Relaxed surfaces of Ba3NiSb2O9 (P-3m1)

Miller indices refer to the conventional cell with roughly a = 5.8 Å, c = 7.1 Å. A slab's termination, or an adsorbate's site, needn't be the most stable one. Unless it was free, the lattice is the bulk crystal's, which may come from another functional.

A (10-12) slab (24 Ba, 8 Ni, 72 O and 16 Sb atoms), relaxed in r2SCAN:
120
Lattice="11.5137 0 0 0.0064 12.2327 0 0 0 27.3558" pbc="T T F"
O 2.924 5.947 7.399
O 8.681 5.947 7.399
Sb 2.928 4.485 8.525
Sb 8.685 4.485 8.525
O 2.933 10.681 8.486
O 8.689 10.681 8.486
Ba 0.054 10.913 8.456
Ba 5.811 10.913 8.456
O 1.403 3.427 8.846
O 4.453 3.428 8.849
O 7.16 3.427 8.846
O 10.21 3.428 8.849
Ba 2.931 8.073 9.299
Ba 8.687 8.073 9.299
O 0.054 8.375 9.366
O 5.811 8.375 9.366
Ni 0.05 2.058 9.514
Ni 5.807 2.058 9.514
O 1.443 0.587 9.828
O 4.41 0.587 9.827
O 7.2 0.587 9.828
O 10.167 0.587 9.827
O 2.93 5.413 10.23
O 8.687 5.413 10.23
Sb 2.933 11.587 10.188
Sb 8.69 11.587 10.188
Ba 0.05 5.438 10.411
Ba 5.807 5.438 10.411
O 1.508 10.25 10.85
O 4.357 10.25 10.851
O 7.265 10.25 10.85
O 10.114 10.25 10.851
Ba 2.928 2.686 11.252
Ba 8.685 2.686 11.252
Sb 0.053 8.811 11.267
Sb 5.81 8.811 11.267
O 0.047 2.719 11.378
O 5.804 2.719 11.378
O 1.477 7.498 11.66
O 4.384 7.498 11.657
O 7.234 7.498 11.66
O 10.141 7.498 11.657
O 2.927 0.072 12.208
O 8.684 0.072 12.208
Ba 0.054 12.19 12.247
Ba 5.811 12.19 12.247
Ni 2.93 6.125 12.254
Ni 8.687 6.125 12.254
O 4.402 4.707 12.749
O 10.159 4.707 12.749
O 1.454 4.706 12.751
O 7.21 4.706 12.751
O 0.054 9.465 13.118
O 5.81 9.465 13.118
Sb 0.049 3.428 13.197
Sb 5.806 3.428 13.197
Ba 2.931 9.443 13.226
Ba 8.688 9.443 13.226
O 1.488 2.031 13.677
O 4.366 2.032 13.678
O 7.244 2.031 13.677
O 10.123 2.032 13.678
Ba 0.051 6.852 14.129
Ba 5.808 6.852 14.129
Sb 2.926 0.635 14.158
Sb 8.683 0.635 14.158
O 2.928 6.831 14.237
O 8.685 6.831 14.237
O 1.529 11.589 14.603
O 4.337 11.59 14.606
O 7.286 11.589 14.603
O 10.094 11.59 14.606
O 0.049 3.991 15.147
O 5.806 3.991 15.147
Ba 2.927 4.106 15.107
Ba 8.684 4.106 15.107
Ni 0.052 10.171 15.101
Ni 5.809 10.171 15.101
O 1.505 8.797 15.695
O 4.354 8.798 15.699
O 7.262 8.797 15.695
O 10.111 8.798 15.699
O 2.926 1.344 15.977
O 8.683 1.344 15.977
Ba 0.047 1.376 16.102
Ba 5.804 1.376 16.102
Sb 2.929 7.484 16.088
Sb 8.686 7.484 16.088
O 1.474 6.045 16.505
O 4.382 6.045 16.504
O 7.231 6.045 16.505
O 10.139 6.045 16.504
Ba 2.932 10.858 16.944
Ba 8.688 10.858 16.944
O 0.055 10.882 17.125
O 5.812 10.882 17.125
Sb 0.049 4.709 17.167
Sb 5.806 4.709 17.167
O 1.532 3.475 17.528
O 4.322 3.477 17.527
O 7.289 3.475 17.528
O 10.079 3.477 17.527
Ni 2.925 2.004 17.841
Ni 8.682 2.004 17.841
O 2.928 7.921 17.989
O 8.685 7.921 17.989
Ba 0.051 8.222 18.056
Ba 5.808 8.222 18.056
O 1.573 0.636 18.513
O 4.28 0.636 18.503
O 7.33 0.636 18.513
O 10.037 0.636 18.503
Sb 0.054 11.811 18.83
Sb 5.81 11.811 18.83
Ba 2.927 5.382 18.899
Ba 8.684 5.382 18.899
O 0.049 5.615 18.869
O 5.806 5.615 18.869
O 0.051 10.349 19.956
O 5.808 10.349 19.956

A (10-12) slab (24 Ba, 8 Ni, 72 O and 16 Sb atoms), relaxed in r2SCAN with the first 48 atoms held:
120
Lattice="11.5137 0 0 0.0064 12.2327 0 0 0 26.9419" pbc="T T F"
Sb 2.878 0.645 11.307
Sb 8.635 0.645 11.307
O 2.88 6.776 11.343
O 8.637 6.776 11.343
O 1.474 11.592 11.707
O 4.295 11.592 11.709
O 7.231 11.592 11.707
O 10.052 11.592 11.709
O 0.001 4.064 12.233
Ba 2.88 4.064 12.233
O 5.758 4.064 12.233
Ba 8.637 4.064 12.233
Ni 0.004 10.18 12.233
Ni 5.761 10.18 12.233
O 1.471 8.769 12.758
O 4.292 8.769 12.76
O 7.228 8.769 12.758
O 10.048 8.769 12.76
O 2.88 1.352 13.124
O 8.636 1.352 13.124
Sb 2.881 7.484 13.16
Sb 8.638 7.484 13.16
Ba 5.756 1.293 13.264
Ba 11.513 1.293 13.264
O 1.441 6.096 13.678
O 4.32 6.096 13.678
O 7.198 6.096 13.678
O 10.076 6.096 13.678
Ba 2.883 10.899 14.092
Ba 8.64 10.899 14.092
Sb 5.758 4.709 14.196
Sb 11.515 4.709 14.196
O 5.76 10.84 14.232
O 11.516 10.84 14.232
O 1.411 3.424 14.598
O 4.347 3.424 14.596
O 7.168 3.424 14.598
O 10.104 3.424 14.596
Ni 2.878 2.012 15.122
Ni 8.635 2.012 15.122
O 2.881 8.128 15.122
Ba 5.759 8.128 15.122
O 8.638 8.128 15.122
Ba 11.516 8.128 15.122
O 1.408 0.6 15.648
O 4.344 0.6 15.647
O 7.165 0.6 15.648
O 10.101 0.6 15.647
O 1.19 9.967 7.839
O 4.572 9.961 7.832
O 6.947 9.967 7.839
O 10.329 9.961 7.832
O 5.756 2.514 8.501
O 11.513 2.514 8.501
Ba 2.878 2.711 8.468
Ba 8.635 2.711 8.468
Sb 0.007 8.626 8.564
Sb 5.764 8.626 8.564
O 1.448 7.378 8.948
O 4.327 7.372 8.933
O 7.204 7.378 8.948
O 10.084 7.372 8.933
Ba 0.006 12.105 9.259
Ba 5.763 12.105 9.259
O 2.879 0.22 9.415
O 8.636 0.22 9.415
Ni 2.886 6.148 9.487
Ni 8.643 6.148 9.487
O 1.496 4.648 9.844
O 7.253 4.648 9.844
O 4.262 4.65 9.844
O 10.018 4.65 9.844
Sb 0.001 3.402 10.211
Sb 5.758 3.402 10.211
Ba 2.884 9.568 10.187
Ba 8.64 9.568 10.187
O 5.758 9.417 10.361
O 11.515 9.417 10.361
O 1.429 2.089 10.869
O 4.328 2.091 10.868
O 7.186 2.089 10.869
O 10.085 2.091 10.868
Ba 0.005 6.748 11.243
Ba 5.762 6.748 11.243
O 0.002 5.424 15.987
O 5.759 5.424 15.987
Ba 2.879 5.415 16.135
Ba 8.636 5.415 16.135
Sb 5.76 11.526 16.064
Sb 11.517 11.526 16.064
O 1.456 10.123 16.532
O 4.306 10.123 16.533
O 7.213 10.123 16.532
O 10.063 10.123 16.533
Ba 5.756 2.709 16.975
Ba 11.513 2.709 16.975
Sb 2.881 8.746 17.141
Sb 8.638 8.746 17.141
O 2.878 2.583 17.429
O 8.635 2.583 17.429
O 1.39 7.539 17.518
O 4.372 7.538 17.518
O 7.146 7.539 17.518
O 10.129 7.538 17.518
Ni 5.757 6.049 17.853
Ni 11.514 6.049 17.853
Ba 2.882 12.176 17.88
Ba 8.639 12.176 17.88
O 5.76 12.009 17.972
O 11.517 12.009 17.972
O 1.388 4.75 18.389
O 7.145 4.75 18.389
O 4.369 4.75 18.392
O 10.126 4.75 18.392
Ba 5.76 9.423 18.863
Ba 11.517 9.423 18.863
O 2.881 9.642 18.861
O 8.638 9.642 18.861
Sb 2.878 3.732 19.055
Sb 8.635 3.732 19.055

A (0001) slab (12 Ba, 4 Ni, 36 O and 8 Sb atoms), relaxed in r2SCAN:
60
Lattice="5.7581 0 0 0 9.9704 0 0 0 29.9747" pbc="T T F"
Ni 0 0.002 8.648
Ba 2.879 8.009 8.93
O 1.528 0.856 9.003
O 4.23 0.856 9.003
Ba 0 3.52 8.956
O 0 8.202 8.992
O 2.879 3.286 9.24
O 1.421 5.835 9.241
O 4.337 5.835 9.241
Sb 2.879 1.655 10.177
Sb 0 6.64 10.207
O 1.398 2.436 11.44
O 4.36 2.436 11.44
Ba 2.879 4.943 11.359
O 1.434 7.544 11.413
O 4.324 7.544 11.413
O 2.879 9.96 11.378
O 0 4.956 11.472
Ba 0 0.012 11.669
Sb 0 3.313 12.666
Sb 2.879 8.304 12.655
O 2.879 6.677 13.725
O 0 1.693 13.783
O 1.41 4.117 13.752
O 4.348 4.117 13.752
O 1.479 9.122 13.754
O 4.279 9.122 13.754
Ba 2.879 1.681 13.898
Ba 0 6.617 13.897
Ni 2.879 4.969 14.935
Ni 0 0.011 15.054
Ba 0 3.3 16.092
Ba 2.879 8.334 16.093
O 1.469 0.863 16.238
O 4.289 0.863 16.238
O 2.879 3.287 16.207
O 1.4 5.828 16.236
O 4.358 5.828 16.236
O 0 8.273 16.264
Sb 2.879 1.667 17.324
Sb 0 6.647 17.335
Ba 2.879 4.969 18.32
O 2.879 0.024 18.519
O 1.481 2.544 18.55
O 4.277 2.544 18.55
Ba 0 0.036 18.63
O 0 4.99 18.612
O 1.445 7.407 18.576
O 4.313 7.407 18.576
Sb 0 3.325 19.813
Sb 2.879 8.311 19.783
O 0 1.695 20.75
O 1.459 9.115 20.75
O 4.299 9.115 20.75
Ba 2.879 1.46 21.033
O 1.35 4.124 20.986
O 4.408 4.124 20.986
O 2.879 6.748 20.997
Ba 0 6.941 21.059
Ni 2.879 4.977 21.341

A (11-21) slab (12 Ba, 4 Ni, 36 O and 8 Sb atoms), relaxed in r2SCAN with the first 22 atoms held:
60
Lattice="9.1284 0 0 -3.6882 8.3555 0 0 0 27.356" pbc="T T F"
O 2.671 2.186 11.876
Ba 5.523 6.317 11.931
O -0.002 2.976 12.344
Ni 4.562 2.976 12.344
O 2.718 7.153 12.344
O 6.453 3.765 12.813
Ba -0.087 7.99 12.758
O 0.892 0.43 13.183
Sb -0.954 4.588 13.217
O 3.595 4.619 13.235
Ba 7.312 1.182 13.678
O 0.904 5.36 13.678
O -1.787 6.101 14.121
Sb 2.762 6.133 14.139
O 4.604 1.935 14.173
O 4.483 6.955 14.543
Ba 1.895 2.73 14.598
O -0.91 3.567 15.012
Ni -2.754 7.745 15.012
O 1.81 7.745 15.012
Ba 5.413 4.404 15.425
O 2.825 0.179 15.48
O 5.639 3.488 8.058
O 2.969 4.319 8.385
Ba 8.992 0.109 8.472
O 6.514 0.721 8.881
Sb 4.693 4.906 8.885
O 6.32 6.054 9.076
Ba 3.838 1.721 9.166
O 0.763 2.296 9.74
O 3.778 6.599 9.783
Ni -1.02 6.663 9.975
Ba 7.26 3.101 10.086
O 0.869 7.257 10.098
O -1.878 8.273 10.432
Sb 2.631 8.09 10.516
O 4.672 4.037 10.628
Ba 1.867 4.678 10.826
O 8.211 0.549 11.064
O 5.461 1.286 11.385
O -0.886 5.425 11.429
Sb 0.927 1.39 11.462
Sb 4.573 1.013 15.936
O 0.058 1.069 15.868
O 2.667 5.313 15.925
O 6.462 1.821 16.257
Ba -0.024 6.03 16.341
O 3.636 2.502 16.821
Sb -0.821 2.533 16.859
O -2.809 6.763 16.938
O 0.913 3.474 17.227
Ni 2.785 4.079 17.381
Ba 3.538 7.72 17.358
O 0.94 8.284 17.533
O -1.83 4.211 17.61
Ba 1.841 0.731 18.139
O 4.34 5.073 18.264
O 8.378 1.466 18.426
Sb 6.177 5.542 18.426
O -2.268 6.599 19.761

A (01-12) slab (24 Ba, 8 Ni, 72 O and 16 Sb atoms), relaxed in r2SCAN:
120
Lattice="11.5137 0 0 0.0014 12.2364 0 0 0 27.3524" pbc="T T F"
O 1.491 1.967 8.075
O 7.247 1.967 8.075
O 1.531 6.134 8.1
O 4.289 6.111 8.059
O 7.288 6.134 8.1
O 10.046 6.111 8.059
Ba 2.893 4.14 9.001
Ba 8.65 4.14 9.001
Ba 2.898 8.013 9.086
Ba 8.655 8.013 9.086
Sb 0.016 6.162 9.196
Sb 5.773 6.162 9.196
O 5.695 12.167 9.303
O 11.452 12.167 9.303
Ba 2.878 0.011 9.403
Ba 8.635 0.011 9.403
Sb 0.184 1.974 9.426
Sb 5.941 1.974 9.426
O 0.014 8.202 9.383
O 5.771 8.202 9.383
O 0.03 4.039 9.471
O 5.787 4.039 9.471
Ni 5.756 10.136 9.717
Ni 11.513 10.136 9.717
O 4.253 1.996 10.379
O 10.01 1.996 10.379
O 4.268 6.187 10.794
O 10.025 6.187 10.794
O 4.233 10.141 10.837
O 9.99 10.141 10.837
O 1.573 10.238 10.755
O 7.33 10.238 10.755
O 1.368 1.887 10.931
O 7.125 1.887 10.931
O 1.394 6.159 10.851
O 7.151 6.159 10.851
O 2.877 4.081 12.139
O 8.634 4.081 12.139
Ba 5.721 0.046 12.243
Ba 11.478 0.046 12.243
Sb 2.86 6.03 12.217
Sb 8.617 6.03 12.217
Ba 5.73 8.05 12.24
Ba 11.486 8.05 12.24
Sb 2.863 10.18 12.22
Sb 8.62 10.18 12.22
Ni 2.831 2.036 12.293
Ni 8.588 2.036 12.293
Ba 5.738 4.034 12.257
Ba 11.495 4.034 12.257
O 2.821 8.169 12.269
O 8.578 8.169 12.269
O 2.925 12.133 12.271
O 8.681 12.133 12.271
O 4.281 6.104 13.573
O 10.038 6.104 13.573
O 1.38 10.204 13.63
O 7.137 10.204 13.63
O 4.373 2.017 13.698
O 10.13 2.017 13.698
O 1.497 6.071 13.657
O 7.254 6.071 13.657
O 4.259 10.12 13.726
O 10.016 10.12 13.726
O 1.4 1.981 13.784
O 7.157 1.981 13.784
Ba 2.848 0.037 15.115
Ba 8.605 0.037 15.115
Sb 5.736 2.058 15.139
Sb 11.493 2.058 15.139
Ba 2.858 4.054 15.098
Ba 8.615 4.054 15.098
Ni 5.711 6.053 15.066
Ni 11.468 6.053 15.066
Ba 2.842 8.041 15.111
Ba 8.598 8.041 15.111
O 0.046 8.19 15.084
O 5.803 8.19 15.084
Sb 5.74 10.144 15.135
Sb 11.497 10.144 15.135
O 5.698 12.155 15.087
O 11.455 12.155 15.087
O 5.749 4.006 15.218
O 11.506 4.006 15.218
O 4.245 6.203 16.425
O 10.001 6.203 16.425
O 4.268 1.928 16.504
O 10.025 1.928 16.504
O 1.356 10.179 16.517
O 7.112 10.179 16.517
O 1.386 1.901 16.562
O 7.143 1.901 16.562
O 4.452 10.087 16.603
O 10.209 10.087 16.603
O 1.373 6.091 16.969
O 7.129 6.091 16.969
Ni 2.876 10.186 17.638
Ni 8.633 10.186 17.638
O 2.905 4.05 17.885
O 8.661 4.05 17.885
Sb 3.059 6.114 17.928
Sb 8.816 6.114 17.928
Ba 5.755 8.075 17.952
Ba 11.512 8.075 17.952
O 2.888 12.121 17.972
O 8.645 12.121 17.972
O 2.806 8.157 18.051
O 8.563 8.157 18.052
Sb 2.891 1.925 18.159
Sb 8.648 1.925 18.158
Ba 0.017 0.074 18.269
Ba 5.774 0.074 18.269
Ba 0.011 3.947 18.355
Ba 5.768 3.947 18.355
O 1.408 1.977 19.296
O 4.407 1.953 19.255
O 7.165 1.977 19.296
O 10.164 1.953 19.255
O 4.366 6.122 19.279
O 10.123 6.122 19.279
